Relaxed point defects in BaCu10P4 (C2/m)

Each is one defect in a periodic cell, named by the atoms that it adds and removes. Nearby atoms may have rearranged, and its site needn't be the most stable one. Unless it was free, the lattice is the bulk crystal's, which may come from another functional.

One interstitial H atom (Ba4Cu40HP16), relaxed in r2SCAN with the lattice free:
61
Lattice="-0.0007 7.6225 0 -0.5603 0 9.5813 11.175 -5.7179 9.4175" pbc="T T T"
Cu 0.751 1.906 1.131
Cu 0.702 5.713 1.134
P 0.032 0.003 2.271
P 0.04 3.806 2.279
Cu 0.414 1.901 3.665
Cu 0.419 5.719 3.673
Cu 4.722 1.905 5.048
Cu 4.722 -1.906 5.083
P 2.236 1.903 5.121
P 2.242 5.719 5.139
Cu 0.844 0.002 5.515
Cu 0.848 3.812 5.5
Cu 3.226 0.007 6.19
Cu 3.224 3.801 6.19
P 5.459 -0.012 6.466
P 5.457 3.822 6.467
Cu 1.882 1.902 7.391
Cu 1.896 5.713 7.402
Cu 4.671 -1.905 7.645
Cu 4.6 1.904 7.578
Cu 3.395 -0.025 8.849
Cu 5.972 -0.004 8.836
Cu 3.399 3.834 8.848
Cu 5.974 3.812 8.836
Cu 0.831 -0.01 9.045
H 5.871 1.906 8.97
Cu 0.834 3.818 9.045
P 8.379 -3.792 9.363
P 8.379 -0.019 9.356
P 2.283 1.905 9.608
P 2.238 5.715 9.637
Cu 9.806 1.904 9.913
Cu 9.766 -1.904 9.962
Cu 7.185 -1.905 10.129
Cu 4.648 -1.905 10.158
Cu 4.614 1.907 10.173
Cu 7.255 1.904 10.187
Cu 5.967 -0.017 11.382
Cu 5.971 3.828 11.383
Cu 8.727 -3.834 11.589
Cu 8.726 0.025 11.584
Ba 2.624 -0.006 12.256
Ba 2.626 3.815 12.257
P 5.16 -1.906 12.515
P 5.175 1.904 12.492
Cu 7.399 -1.906 12.797
Cu 7.396 1.905 12.808
Cu 9.78 -1.91 13.479
Cu 9.78 1.905 13.478
P 8.38 -3.812 13.856
Cu 5.911 -0.008 13.924
P 8.385 -0.004 13.852
Cu 5.909 3.817 13.926
Cu 10.205 -3.811 15.314
Cu 10.21 0.001 15.311
Ba 7.443 -1.906 16.314
Ba 7.436 1.905 16.317
P 10.596 -1.91 16.698
P 10.576 1.91 16.713
Cu 9.914 -3.799 17.86
Cu 9.916 -0.012 17.853

One interstitial O atom (Ba6Cu60OP24), relaxed in r2SCAN with the lattice free:
91
Lattice="0 11.4842 0 -11.8136 17.2263 0.1487 -12.3655 17.2263 9.7015" pbc="T T T"
P -8.944 15.299 0.177
P -8.944 19.127 0.177
P -8.963 22.955 0.192
Cu -1.369 11.471 0.437
Cu -1.499 3.827 0.578
Cu -4.068 7.625 0.643
Cu -1.499 7.63 0.578
Cu -4.068 15.317 0.643
Cu -6.566 11.471 0.721
Cu -3.989 11.471 0.717
Cu -6.59 15.291 0.76
Cu -6.59 19.135 0.76
Cu -11.053 19.121 1.25
Cu -11.053 26.789 1.25
Cu -11.057 22.955 1.255
Cu -5.271 9.572 1.905
Cu -5.271 13.37 1.905
Cu -5.256 17.213 1.981
Cu -2.706 5.729 2.086
Cu -14.1 26.979 2.316
Cu -14.1 30.416 2.316
P -11.794 17.213 2.38
P -11.756 21.037 2.372
P -11.756 24.873 2.372
Ba -8.599 13.389 2.819
Ba -8.618 17.213 2.807
Ba -8.599 21.038 2.819
P -6.044 11.471 3.058
P -5.997 15.3 3.11
P -5.997 19.126 3.11
Cu -15.53 25.063 3.316
Cu -15.53 32.331 3.316
Cu -15.628 28.697 3.545
Cu -11.396 19.12 3.791
Cu -11.331 22.955 3.773
Cu -11.396 26.79 3.791
Cu -13.172 20.982 4.184
Cu -13.172 24.928 4.184
Cu -13.204 28.697 4.2
P -14.261 22.955 4.43
Cu -5.738 17.213 4.493
Cu -17.118 26.785 4.605
P -14.596 26.793 4.58
Cu -17.118 30.609 4.605
P -14.596 30.602 4.58
Cu -7.053 11.471 5.202
Cu -7.115 15.252 5.245
Cu -7.115 19.174 5.245
P -9.575 15.301 5.254
P -9.575 19.125 5.254
O -15.587 22.955 5.344
P -9.562 22.955 5.263
Cu -10.995 17.213 5.664
Cu -10.936 21.004 5.684
Cu -10.936 24.907 5.684
Cu -12.768 19.106 6.049
Cu -12.599 22.955 6.036
Cu -12.768 26.804 6.049
Cu -8.554 13.374 6.316
Cu -8.641 17.213 6.326
Cu -8.554 21.052 6.316
P -18.136 26.793 6.761
P -18.136 30.602 6.761
P -18.272 34.439 6.891
Ba -15.599 24.894 6.99
Ba -15.576 28.697 7.025
Ba -15.599 32.501 6.99
P -12.403 21.033 7.449
P -12.403 24.877 7.449
Cu -9.94 15.257 7.517
Cu -9.94 19.169 7.517
Cu -9.896 22.955 7.521
P -12.422 28.697 7.487
Cu -18.938 28.697 7.896
Cu -18.95 32.483 7.954
Cu -18.95 36.396 7.954
Cu -13.156 19.153 8.57
Cu -13.117 22.955 8.557
Cu -13.156 26.757 8.57
Cu -17.617 26.803 9.114
Cu -20.164 30.594 9.14
Cu -17.617 30.591 9.114
Cu -20.159 34.439 9.103
Cu -17.637 34.439 9.148
Cu -20.164 38.285 9.14
Cu -22.712 34.439 9.296
Cu -22.734 38.274 9.305
Cu -22.734 42.089 9.305
P -15.224 22.955 9.566
P -15.243 26.77 9.682
P -15.243 30.625 9.682

One interstitial B atom (BBa6Cu60P24), relaxed in r2SCAN with the lattice free:
91
Lattice="0 11.4814 0 -11.8458 17.222 0.2148 -12.4532 17.222 9.7825" pbc="T T T"
P -9.056 15.322 0.214
P -9.056 19.142 0.214
P -8.978 22.973 0.245
B -3.783 5.751 0.4
Cu -1.455 11.491 0.549
Cu -1.405 3.627 0.649
Cu -1.405 7.874 0.649
Cu -4.168 7.757 0.732
Cu -6.597 11.491 0.738
Cu -4.043 11.491 0.744
Cu -4.168 15.225 0.732
Cu -6.688 15.274 0.75
Cu -6.688 19.19 0.75
Cu -11.159 19.159 1.314
Cu -11.159 26.786 1.314
Cu -11.001 22.973 1.375
Cu -5.184 17.232 1.95
Cu -5.364 9.618 1.97
Cu -5.364 13.365 1.97
Cu -14.343 22.973 2.415
Cu -14.457 26.865 2.397
Cu -14.457 30.561 2.397
P -11.82 17.232 2.475
P -11.77 21.046 2.541
P -11.77 24.899 2.541
Ba -8.648 17.232 2.828
Ba -8.632 13.417 2.87
Ba -8.632 21.047 2.869
P -6.119 11.491 3.15
P -6.092 15.333 3.086
P -6.092 19.131 3.086
Cu -15.702 24.899 3.622
Cu -15.702 32.528 3.622
Cu -15.735 28.713 3.66
Cu -11.409 19.112 3.864
Cu -11.41 22.973 3.864
Cu -11.409 26.834 3.864
Cu -13.295 21.062 4.24
Cu -13.295 24.883 4.24
Cu -13.312 28.713 4.209
P -14.721 22.973 4.67
Cu -17.201 26.782 4.741
P -14.723 26.792 4.66
Cu -17.201 30.645 4.741
P -14.723 30.635 4.66
Cu -17.175 34.454 4.728
Cu -7.082 15.349 5.233
Cu -7.082 19.115 5.233
Cu -7.123 11.491 5.26
P -9.567 15.342 5.3
P -9.567 19.122 5.3
P -9.599 22.973 5.326
Cu -10.987 21.022 5.624
Cu -10.987 24.924 5.624
Cu -11.019 17.232 5.702
Cu -12.84 22.973 6.03
Cu -12.883 19.108 6.057
Cu -12.883 26.838 6.057
Cu -8.604 13.413 6.352
Cu -8.62 17.232 6.364
Cu -8.604 21.051 6.352
P -18.214 26.784 6.867
P -18.214 30.642 6.867
P -18.222 34.454 6.87
Ba -15.677 28.713 7.113
Ba -15.627 24.85 7.203
Ba -15.627 32.577 7.203
P -12.413 20.976 7.387
P -12.413 24.969 7.387
P -12.507 28.713 7.449
Cu -10.007 15.287 7.543
Cu -10.007 19.177 7.543
Cu -9.92 22.973 7.586
Cu -19.029 28.713 7.987
Cu -19.097 32.532 7.991
Cu -19.097 36.376 7.991
Cu -12.594 22.973 8.488
Cu -13.167 19.127 8.631
Cu -13.167 26.818 8.631
Cu -17.755 26.826 9.214
Cu -20.286 30.617 9.237
Cu -17.755 30.6 9.214
Cu -20.459 34.454 9.175
Cu -17.965 34.454 9.209
Cu -20.286 38.291 9.237
Cu -22.835 38.265 9.388
Cu -22.835 42.124 9.388
Cu -22.975 34.454 9.453
P -14.453 22.973 9.743
P -15.319 26.801 9.726
P -15.319 30.626 9.726

One interstitial C atom (Ba6CCu60P24), relaxed in r2SCAN with the lattice free:
91
Lattice="0 11.4856 0 -11.8359 17.2284 0.0925 -12.3426 17.2284 9.6336" pbc="T T T"
P -8.95 15.331 0.127
P -8.95 22.953 0.127
Cu -1.38 3.815 0.515
Cu -1.306 7.657 0.5
Cu -1.38 11.498 0.515
Cu -3.817 7.657 0.748
Cu -6.507 11.509 0.702
Cu -3.96 11.489 0.704
Cu -6.507 15.289 0.702
Cu -3.96 15.31 0.704
Cu -6.257 19.142 0.854
Cu -11.345 19.142 1.229
Cu -11.084 22.982 1.205
Cu -11.084 26.788 1.205
Cu -5.237 13.399 1.922
Cu -5.107 9.584 1.978
Cu -5.107 17.215 1.978
Cu -14.3 30.628 2.213
Cu -14.233 22.948 2.257
Cu -14.233 26.822 2.257
P -11.787 17.2 2.379
P -11.787 21.084 2.379
P -11.734 24.885 2.36
Ba -8.588 17.286 2.685
Ba -8.588 20.998 2.685
Ba -8.576 13.399 2.75
P -6.039 11.47 3.042
P -6.039 15.329 3.042
P -6.002 19.142 3.153
Cu -15.593 24.885 3.473
Cu -15.643 28.702 3.451
Cu -15.643 32.553 3.451
Cu -11.365 19.142 3.734
Cu -11.355 22.993 3.734
Cu -11.355 26.777 3.734
Cu -13.257 21.08 4.103
Cu -13.204 24.885 4.117
Cu -13.257 28.69 4.103
P -14.648 22.98 4.507
P -14.648 26.79 4.507
Cu -17.146 30.628 4.538
P -14.683 30.628 4.459
Cu -17.164 26.775 4.596
Cu -17.164 34.481 4.596
Cu -7.052 11.47 5.167
P -9.524 15.331 5.181
Cu -7.052 15.328 5.167
P -9.539 19.142 5.222
P -9.524 22.954 5.181
Cu -7.115 19.142 5.261
Cu -10.974 17.199 5.486
Cu -10.974 21.086 5.486
Cu -10.912 24.885 5.578
Cu -12.897 19.142 5.862
Cu -12.792 22.989 5.924
Cu -12.792 26.781 5.924
Cu -8.506 13.399 6.198
Cu -8.583 17.224 6.254
Cu -8.583 21.061 6.254
P -18.178 26.773 6.731
P -18.133 30.628 6.67
P -18.178 34.482 6.731
Ba -15.613 28.695 6.928
Ba -15.613 32.561 6.928
Ba -15.557 24.885 6.972
Cu -10.776 19.142 7.205
P -12.465 21.049 7.259
P -12.385 24.885 7.316
P -12.465 28.721 7.259
Cu -9.811 15.204 7.447
Cu -9.811 23.08 7.447
Cu -18.896 28.724 7.821
Cu -18.896 32.532 7.821
Cu -18.955 36.371 7.919
Cu -13.254 19.142 8.389
Cu -13.001 22.962 8.486
Cu -13.001 26.809 8.486
Cu -20.167 30.628 9
Cu -17.603 30.628 9.038
Cu -17.495 26.849 9.059
Cu -22.819 34.28 9.075
Cu -20.057 34.409 9.094
Cu -17.495 34.407 9.059
Cu -20.057 38.333 9.094
Cu -22.819 38.462 9.075
Cu -22.772 42.114 9.158
P -21.925 36.371 9.45
P -15.234 30.628 9.546
P -15.106 22.963 9.567
P -15.106 26.808 9.567
C -20.222 36.371 9.567

One interstitial Al atom (AlBa6Cu60P24), relaxed in r2SCAN with the lattice free:
91
Lattice="0 11.5355 0 -11.886 17.3031 0.2032 -12.4864 17.3031 9.7422" pbc="T T T"
Cu -0.052 7.687 0.017
P -9.062 15.365 0.194
P -9.062 23.079 0.194
P -9.175 19.222 0.311
Cu -1.546 3.761 0.586
Cu -4.244 7.687 0.567
Cu -1.546 11.613 0.586
Al -6.691 19.222 0.68
Cu -6.698 11.461 0.79
Cu -4.156 11.547 0.754
Cu -6.698 15.448 0.79
Cu -4.156 15.362 0.754
Cu -2.028 7.687 1.323
Cu -11.306 19.222 1.359
Cu -11.09 22.964 1.373
Cu -11.09 27.016 1.373
Cu -5.476 13.454 1.944
Cu -5.412 9.599 1.973
Cu -5.412 17.31 1.973
Cu -14.516 22.767 2.439
Cu -14.516 27.213 2.439
Cu -14.605 30.757 2.396
P -11.955 17.287 2.502
P -11.955 21.157 2.502
P -11.859 24.99 2.477
Ba -8.748 13.454 2.884
Ba -8.767 17.29 2.881
Ba -8.767 21.154 2.881
P -6.206 11.529 3.131
P -6.206 15.38 3.131
P -6.162 19.222 3.136
Cu -15.763 24.99 3.466
Cu -15.873 28.896 3.686
Cu -15.873 32.619 3.686
Cu -11.584 19.222 3.882
Cu -11.553 23.071 3.89
Cu -11.553 26.908 3.89
Cu -13.403 24.99 4.206
Cu -13.424 21.146 4.262
Cu -13.424 28.834 4.262
P -14.826 23.077 4.663
Cu -17.291 26.932 4.709
P -14.826 26.902 4.663
Cu -17.392 30.757 4.717
P -14.822 30.757 4.674
Cu -17.291 34.583 4.709
Cu -7.186 19.222 5.216
Cu -7.246 11.536 5.272
P -9.722 15.369 5.316
Cu -7.246 15.373 5.272
P -9.746 19.222 5.309
P -9.723 23.075 5.316
Cu -11.14 17.298 5.727
Cu -11.14 21.146 5.727
Cu -11.138 24.99 5.777
Cu -12.984 19.222 6.101
Cu -12.997 23.073 6.1
Cu -12.997 26.907 6.1
Cu -8.682 17.36 6.284
Cu -8.682 21.084 6.284
Cu -8.769 13.454 6.468
P -18.346 26.924 6.829
P -18.346 34.591 6.829
P -18.393 30.757 6.858
Ba -15.789 24.99 7.087
Ba -15.803 28.847 7.108
Ba -15.803 32.668 7.108
Cu -10.037 15.685 7.534
P -12.61 21.142 7.486
Cu -10.037 22.759 7.534
P -12.657 24.99 7.518
P -12.61 28.838 7.486
Cu -9.95 19.222 7.598
Cu -19.129 36.525 7.917
Cu -19.111 28.837 8.016
Cu -19.111 32.678 8.016
Cu -13.303 19.222 8.634
Cu -13.453 22.966 8.616
Cu -13.453 27.013 8.616
Cu -22.442 42.293 8.653
Cu -17.884 26.922 9.198
Cu -17.77 30.757 9.184
Cu -20.43 34.623 9.201
Cu -17.884 34.593 9.198
Cu -20.43 38.427 9.201
Cu -20.19 30.757 9.415
Cu -23.033 34.657 9.415
Cu -23.033 38.393 9.415
P -15.431 30.757 9.7
P -15.489 23.062 9.774
P -15.489 26.917 9.774

One interstitial N atom (Ba6Cu60NP24), relaxed in r2SCAN with the lattice free:
91
Lattice="0 11.4132 0 -11.8217 17.1198 0.1435 -12.3693 17.1198 9.7376" pbc="T T T"
P -2.249 5.703 0.095
P -8.987 15.205 0.173
P -8.987 19.028 0.173
P -8.938 22.823 0.173
Cu -1.422 11.41 0.522
Cu -1.336 3.658 0.581
Cu -1.336 7.748 0.582
Cu -3.983 7.541 0.734
Cu -6.55 11.41 0.717
Cu -3.992 11.41 0.727
Cu -6.574 15.222 0.714
Cu -3.983 15.279 0.734
Cu -6.574 19.011 0.714
Cu -11.1 19.038 1.25
Cu -10.956 22.823 1.329
Cu -11.1 26.608 1.25
Cu -5.275 9.504 1.924
Cu -5.275 13.316 1.924
Cu -5.268 17.116 1.963
Cu -14.339 26.702 2.297
Cu -14.339 30.358 2.297
P -11.775 17.116 2.388
Cu -14.387 22.823 2.401
P -11.743 20.924 2.469
P -11.743 24.722 2.469
Ba -8.593 13.317 2.825
Ba -8.622 17.116 2.812
Ba -8.593 20.916 2.825
P -6.066 11.41 3.087
P -6.067 15.214 3.086
P -6.067 19.019 3.086
Cu -15.645 24.743 3.515
Cu -15.666 28.53 3.55
Cu -15.645 32.316 3.515
Cu -11.391 19.007 3.804
Cu -11.384 22.823 3.836
Cu -11.391 26.639 3.804
Cu -13.248 28.53 4.135
Cu -13.245 20.942 4.204
Cu -13.245 24.704 4.204
P -14.673 22.823 4.645
Cu -17.157 26.617 4.63
P -14.655 26.621 4.563
Cu -17.157 30.443 4.63
P -14.655 30.438 4.563
Cu -17.145 34.236 4.633
Cu -7.072 11.41 5.234
Cu -7.102 15.211 5.209
Cu -7.102 19.022 5.209
P -9.575 15.211 5.269
P -9.575 19.022 5.269
P -9.549 22.823 5.284
Cu -10.991 17.116 5.611
Cu -10.962 20.913 5.615
Cu -10.962 24.733 5.615
Cu -12.823 19.002 6.008
Cu -12.823 26.644 6.008
Cu -12.806 22.823 6.058
Cu -8.58 13.308 6.345
Cu -8.626 17.116 6.314
Cu -8.58 20.925 6.345
P -18.228 34.236 6.705
P -18.164 26.619 6.795
P -18.164 30.44 6.795
Ba -15.594 28.53 7.035
Ba -15.592 24.724 7.072
Ba -15.592 32.335 7.072
P -12.374 20.885 7.395
P -12.374 24.761 7.395
P -12.412 28.53 7.408
Cu -9.941 15.22 7.538
Cu -9.941 19.013 7.538
Cu -9.945 22.823 7.55
Cu -18.944 28.53 7.93
Cu -19.02 32.343 7.892
Cu -19.02 36.13 7.892
Cu -13.08 18.993 8.575
Cu -12.723 22.823 8.614
Cu -13.08 26.653 8.575
N -15.905 22.823 8.843
Cu -17.618 26.606 9.149
Cu -17.618 30.453 9.149
Cu -20.247 34.236 9.147
Cu -17.784 34.236 9.149
Cu -20.154 30.433 9.17
Cu -20.154 38.04 9.17
Cu -22.81 34.236 9.32
Cu -22.738 38.03 9.292
Cu -22.738 41.856 9.292
P -15.229 26.591 9.658
P -15.229 30.468 9.658

One interstitial Li atom (Ba6Cu60LiP24), relaxed in r2SCAN with the lattice free:
91
Lattice="-0.0303 11.5291 0.0054 -11.8067 -17.2636 0.1494 -12.3677 -17.2579 9.678" pbc="T T T"
P -8.847 -7.666 0.119
P -8.942 -11.488 0.202
Cu -4.226 0.03 0.522
Cu -1.407 3.977 0.532
Cu -1.409 7.655 0.538
Cu -6.508 -7.704 0.732
Cu -6.52 -3.76 0.748
Cu -3.982 -3.82 0.736
Cu -6.641 0.026 0.739
Cu -4.004 3.894 0.736
Cu -10.857 -15.245 1.244
Cu -11.085 -11.451 1.271
Cu -10.909 -7.709 1.251
Cu -2.002 0.047 1.33
Cu -5.289 -5.729 1.906
Cu -5.25 -1.878 1.931
Cu -5.279 1.947 1.92
Cu -14.37 -11.457 2.312
Cu -14.249 -19.469 2.365
Cu -14.253 -14.96 2.352
P -11.719 -13.411 2.374
P -11.744 -9.53 2.407
P -11.71 -5.708 2.365
Ba -8.562 -9.583 2.803
Ba -8.572 -5.727 2.797
Ba -8.576 -1.889 2.8
P -6.022 -7.659 3.076
P -6.025 -3.803 3.088
P -6.01 0.033 3.072
Cu -15.562 -17.234 3.434
Cu -15.622 -21.132 3.609
Cu -15.652 -13.319 3.606
Cu -11.327 -15.33 3.76
Cu -11.374 -11.469 3.782
Cu -11.355 -7.614 3.783
Cu -13.189 -17.237 4.11
Cu -13.201 -13.375 4.134
Cu -13.204 -9.537 4.177
Cu -17.148 -22.991 4.621
Cu -17.077 -19.156 4.621
P -14.595 -19.143 4.583
Cu -17.072 -15.31 4.608
P -14.61 -15.314 4.564
P -14.597 -11.463 4.59
P -9.53 -11.5 5.229
Cu -7.067 -7.656 5.206
P -9.533 -7.638 5.228
P -9.536 -3.813 5.218
Cu -7.079 -3.817 5.221
Cu -7.025 0.02 5.21
Cu -10.949 -13.391 5.535
Cu -10.926 -9.559 5.613
Cu -10.933 -5.702 5.643
Cu -12.785 -15.303 5.976
Cu -12.752 -11.453 6.003
Cu -12.774 -7.597 6.003
Cu -8.493 -9.637 6.223
Cu -8.564 -1.926 6.229
Cu -8.595 -5.729 6.385
P -18.114 -15.307 6.739
P -18.146 -22.99 6.765
P -18.138 -19.157 6.752
Ba -15.555 -21.074 7.012
Ba -15.542 -17.227 7.004
Ba -15.572 -13.367 7.01
P -12.372 -17.199 7.413
P -12.366 -13.376 7.38
P -12.384 -9.526 7.386
Cu -9.867 -7.948 7.449
Li -10.523 -3.57 7.435
Cu -9.747 -11.55 7.498
Cu -18.861 -24.919 7.889
Cu -18.888 -21.076 7.909
Cu -18.829 -17.232 7.925
Cu -13.226 -15.176 8.506
Cu -13.041 -11.446 8.538
Cu -13.223 -7.72 8.513
Cu -22.182 -23.036 8.689
Cu -20.112 -26.861 9.07
Cu -17.477 -22.991 9.082
Cu -17.61 -19.203 9.085
Cu -20.178 -19.141 9.065
Cu -17.604 -15.249 9.081
Cu -22.759 -30.55 9.329
Cu -22.716 -26.906 9.256
Cu -19.889 -22.992 9.253
P -15.18 -11.452 9.604
P -15.225 -19.134 9.695
Cu -12.431 -17.214 9.651
P -15.246 -15.309 9.692
P -21.212 -21.078 9.761

One interstitial Zn atom (Ba6Cu60P24Zn), relaxed in r2SCAN with the lattice free:
91
Lattice="0.0004 11.5264 0.0012 -11.8757 -17.2901 0.1862 -12.463 -17.2891 9.7277" pbc="T T T"
P -8.971 -11.512 0.249
P -8.899 -7.665 0.158
Cu -11.801 -5.737 0.19
P -8.979 -3.832 0.173
Cu -4.204 0.03 0.546
Cu -1.327 7.627 0.536
Cu -1.379 3.932 0.566
Zn -6.444 -3.771 0.681
Cu -6.535 -7.705 0.767
Cu -3.899 -3.841 0.76
Cu -6.629 0.004 0.768
Cu -3.99 3.881 0.753
Cu -10.984 -15.23 1.348
Cu -11.108 -11.509 1.316
Cu -10.935 -7.764 1.333
Cu -1.946 0.028 1.286
Cu -5.291 -5.742 1.948
Cu -5.269 1.935 1.947
Cu -5.235 -1.902 1.957
Cu -14.285 -19.503 2.412
Cu -14.336 -15.039 2.418
Cu -14.413 -11.52 2.366
P -11.74 -5.744 2.436
P -11.795 -13.419 2.485
P -11.774 -9.577 2.473
Ba -8.585 -9.598 2.842
Ba -8.604 -5.749 2.85
Ba -8.594 -1.888 2.843
P -6.045 -7.672 3.111
P -5.997 0.019 3.094
P -6.037 -3.818 3.155
Cu -15.61 -17.271 3.471
Cu -15.687 -21.169 3.639
Cu -15.704 -13.368 3.663
Cu -11.398 -15.355 3.858
Cu -11.411 -11.5 3.855
Cu -11.39 -7.654 3.856
Cu -13.251 -17.269 4.18
Cu -13.257 -13.424 4.244
Cu -13.241 -9.587 4.239
P -14.653 -19.184 4.631
P -14.665 -15.356 4.636
P -14.649 -11.502 4.646
Cu -17.209 -23.041 4.691
Cu -17.119 -19.182 4.675
Cu -17.136 -15.346 4.672
Cu -7.089 -7.669 5.247
Cu -7.105 -3.825 5.232
Cu -6.995 0.022 5.238
P -9.569 -11.51 5.276
P -9.561 -7.659 5.286
P -9.563 -3.83 5.281
Cu -10.967 -13.431 5.698
Cu -10.972 -9.59 5.695
Cu -10.974 -5.74 5.74
Cu -12.835 -15.354 6.067
Cu -12.809 -11.502 6.076
Cu -12.828 -7.656 6.069
Cu -8.517 -9.649 6.255
Cu -8.514 -1.84 6.263
Cu -8.609 -5.755 6.448
P -18.218 -23.04 6.822
P -18.17 -19.186 6.803
P -18.178 -15.341 6.809
Ba -15.627 -21.12 7.074
Ba -15.622 -17.266 7.066
Ba -15.634 -13.416 7.079
P -12.444 -13.435 7.448
P -12.493 -17.264 7.482
P -12.437 -9.576 7.464
Cu -9.899 -7.996 7.504
Cu -9.85 -3.538 7.505
Cu -9.791 -11.506 7.555
Cu -18.964 -21.111 7.904
Cu -18.96 -24.948 7.972
Cu -18.901 -17.266 7.995
Cu -22.279 -23.058 8.609
Cu -13.292 -15.245 8.588
Cu -13.107 -11.515 8.602
Cu -13.287 -7.751 8.581
Cu -20.23 -26.897 9.171
Cu -17.597 -23.028 9.163
Cu -20.242 -19.182 9.163
Cu -17.679 -19.239 9.151
Cu -17.692 -15.287 9.155
Cu -22.846 -30.646 9.35
Cu -22.842 -26.957 9.369
Cu -20.033 -23.024 9.357
P -15.241 -11.511 9.67
P -15.313 -19.169 9.759
P -15.323 -15.349 9.761

One interstitial Ni atom (Ba6Cu60NiP24), relaxed in r2SCAN with the lattice free:
91
Lattice="-0.0014 11.4969 -0.0007 -11.848 -17.2441 0.1995 -12.4421 -17.2447 9.7298" pbc="T T T"
P -2.9 1.878 0.096
P -2.885 5.706 0.094
P -8.934 -11.549 0.224
P -8.912 -3.875 0.219
Cu -11.783 -13.448 0.261
P -8.995 -7.715 0.318
Cu -1.392 -0.124 0.605
Cu -4.234 3.801 0.606
Cu -1.402 7.698 0.616
Cu -6.654 -7.708 0.815
Cu -6.557 -3.937 0.808
Cu -4.009 -3.858 0.818
Cu -4.009 -0.064 0.812
Cu -6.556 0.023 0.823
Cu -1.967 3.786 1.317
Cu -10.946 -15.472 1.408
Cu -10.958 -11.421 1.409
Cu -11.137 -7.714 1.386
Cu -5.266 -5.796 1.994
Cu -5.344 -1.955 1.97
Cu -5.269 1.879 1.999
Cu -14.416 -19.201 2.439
Cu -14.277 -15.695 2.486
P -11.743 -13.459 2.505
Cu -14.295 -11.228 2.49
P -11.791 -5.782 2.543
P -11.798 -9.621 2.555
Ba -8.604 -9.609 2.909
Ba -8.589 -5.801 2.883
Ba -8.619 -1.959 2.913
P -6.011 -7.708 3.135
P -6.056 -3.877 3.145
P -6.068 -0.036 3.161
Cu -15.6 -13.456 3.528
Cu -15.693 -21.068 3.723
Cu -15.699 -17.338 3.717
Cu -11.375 -15.362 3.934
Cu -11.405 -11.55 3.923
Cu -11.394 -7.702 3.93
Cu -13.249 -17.292 4.312
Cu -13.247 -13.462 4.253
Cu -13.251 -9.615 4.322
Cu -17.13 -23.033 4.742
Cu -17.209 -19.203 4.742
P -14.661 -19.202 4.717
Cu -17.126 -15.367 4.733
P -14.665 -15.364 4.702
P -14.663 -11.548 4.705
P -9.572 -11.545 5.342
P -9.535 -7.651 5.35
Cu -7.02 -7.7 5.273
Cu -7.086 -3.878 5.274
Cu -7.101 -0.04 5.296
P -9.53 -3.924 5.357
Cu -11.002 -5.802 5.749
Cu -10.981 -13.477 5.802
Cu -10.975 -9.601 5.755
Cu -12.835 -15.364 6.135
Cu -12.836 -11.548 6.136
Cu -12.815 -7.701 6.14
Ni -8.495 -5.819 6.221
Cu -8.546 -9.559 6.328
Cu -8.629 -1.969 6.492
P -18.214 -23.032 6.862
P -18.214 -19.208 6.88
P -18.171 -15.37 6.861
Ba -15.638 -21.114 7.139
Ba -15.635 -17.296 7.136
Ba -15.627 -13.45 7.129
P -12.448 -17.274 7.529
P -12.453 -9.626 7.511
P -12.499 -13.454 7.55
Cu -9.922 -11.256 7.555
Cu -9.787 -7.643 7.611
Cu -9.934 -4.272 7.561
Cu -18.938 -24.953 8.034
Cu -19.024 -21.115 8.005
Cu -18.964 -17.293 8.029
Cu -22.245 -30.757 8.663
Cu -13.305 -15.459 8.656
Cu -13.287 -11.437 8.655
Cu -13.123 -7.71 8.668
Cu -20.236 -26.857 9.228
Cu -20.245 -23.065 9.185
Cu -17.699 -22.975 9.186
Cu -17.594 -19.214 9.202
Cu -17.696 -15.42 9.206
Cu -22.824 -26.795 9.422
Cu -20.01 -19.19 9.438
Cu -22.86 -23.121 9.472
P -15.257 -19.206 9.733
